Relaxed structures from a DFT study of Cl on C's site in TaC (Fm-3m)

They can include metastable forms and reference structures, such as a clean host or a free molecule. Learned potentials proposed many of the starting structures, and made any amorphous part.

A periodic cell (C63ClTa64), relaxed in PBEsol:
128
Lattice="0 8.8778 8.8778 8.8778 0 8.8778 8.8778 8.8778 0" pbc="T T T"
Ta 0.027 0.026 0.026
Ta 4.411 4.41 0.026
Cl 2.219 2.219 2.218
C 4.422 4.421 2.218
C 6.658 6.657 2.218
C 8.894 8.894 2.218
Ta 4.411 0.026 4.41
C 4.422 2.218 4.421
Ta 0.027 4.41 4.41
C 2.219 4.421 4.421
Ta 4.411 4.41 4.41
C 6.66 4.441 4.441
C 4.442 6.659 4.441
Ta 6.658 6.657 4.444
C 8.874 6.655 4.441
C 6.656 8.874 4.441
Ta 8.905 8.904 4.41
C 11.097 8.894 4.421
C 8.894 11.096 4.421
Ta 11.097 11.096 4.711
C 6.658 2.218 6.657
C 4.442 4.441 6.659
Ta 6.658 4.444 6.657
C 8.874 4.441 6.655
C 2.219 6.657 6.657
Ta 4.445 6.657 6.657
C 6.658 6.657 6.657
Ta 8.871 6.657 6.657
C 11.097 6.657 6.657
C 4.442 8.874 6.655
Ta 6.658 8.871 6.657
C 8.874 8.874 6.659
Ta 11.097 8.872 6.667
C 13.319 8.874 6.659
C 6.658 11.096 6.657
Ta 8.873 11.096 6.667
C 11.097 11.096 6.741
Ta 13.321 11.096 6.667
C 8.874 13.319 6.659
Ta 11.097 13.321 6.667
Ta 11.097 11.096 8.836
C 8.894 2.218 8.893
C 6.656 4.441 8.873
Ta 8.905 4.41 8.904
C 11.097 4.421 8.893
C 4.442 6.655 8.873
Ta 6.658 6.657 8.871
C 8.874 6.659 8.873
Ta 11.097 6.667 8.872
C 13.319 6.659 8.873
C 2.219 8.894 8.893
Ta 4.411 8.904 8.904
C 6.66 8.874 8.873
Ta 8.894 8.893 8.893
C 11.097 8.884 8.884
Ta 13.3 8.893 8.893
C 15.534 8.874 8.873
C 4.422 11.096 8.893
Ta 6.668 11.096 8.872
C 8.885 11.096 8.884
C 13.309 11.096 8.884
Ta 15.526 11.096 8.872
C 6.66 13.319 8.873
Ta 8.894 13.3 8.893
C 11.097 13.309 8.884
Ta 13.3 13.3 8.893
C 8.874 15.533 8.873
Ta 11.097 15.526 8.872
C 8.894 4.421 11.096
Ta 11.097 4.711 11.096
C 6.658 6.657 11.096
Ta 8.873 6.667 11.096
C 11.097 6.742 11.096
Ta 13.321 6.667 11.096
Ta 11.097 8.837 11.096
C 4.421 8.894 11.096
Ta 6.668 8.873 11.096
C 8.884 8.884 11.096
C 13.309 8.884 11.096
Ta 15.526 8.872 11.096
Ta 4.712 11.096 11.096
C 6.742 11.096 11.096
Ta 8.837 11.096 11.096
C 11.097 11.096 11.096
Ta 13.357 11.096 11.096
C 15.451 11.096 11.096
Ta 17.482 11.096 11.096
Ta 6.668 13.32 11.096
C 8.884 13.309 11.096
C 13.309 13.309 11.096
Ta 15.526 13.32 11.096
Ta 11.097 13.356 11.096
Ta 8.873 15.526 11.096
C 11.097 15.451 11.096
Ta 13.321 15.525 11.096
Ta 11.097 17.481 11.096
C 8.874 6.659 13.319
Ta 11.097 6.667 13.32
C 6.66 8.874 13.319
Ta 8.894 8.893 13.299
C 11.097 8.884 13.308
Ta 13.3 8.893 13.299
Ta 6.668 11.096 13.32
C 8.884 11.096 13.308
C 13.309 11.096 13.308
Ta 15.526 11.096 13.32
Ta 8.894 13.299 13.299
C 11.097 13.309 13.308
Ta 13.3 13.299 13.299
C 15.534 13.319 13.319
Ta 11.097 15.526 13.32
C 13.319 15.533 13.319
Ta 15.536 15.535 13.321
Ta 11.097 11.096 13.355
C 8.874 8.874 15.533
Ta 11.097 8.872 15.525
Ta 8.873 11.096 15.525
C 11.097 11.096 15.45
Ta 13.321 11.096 15.525
Ta 11.097 13.32 15.525
C 13.319 13.319 15.533
Ta 15.536 13.322 15.535
Ta 13.323 15.535 15.535
C 15.536 15.535 15.535
Ta 17.749 15.535 15.535
Ta 15.536 17.748 15.535
Ta 11.097 11.096 17.481
Ta 15.536 15.535 17.748
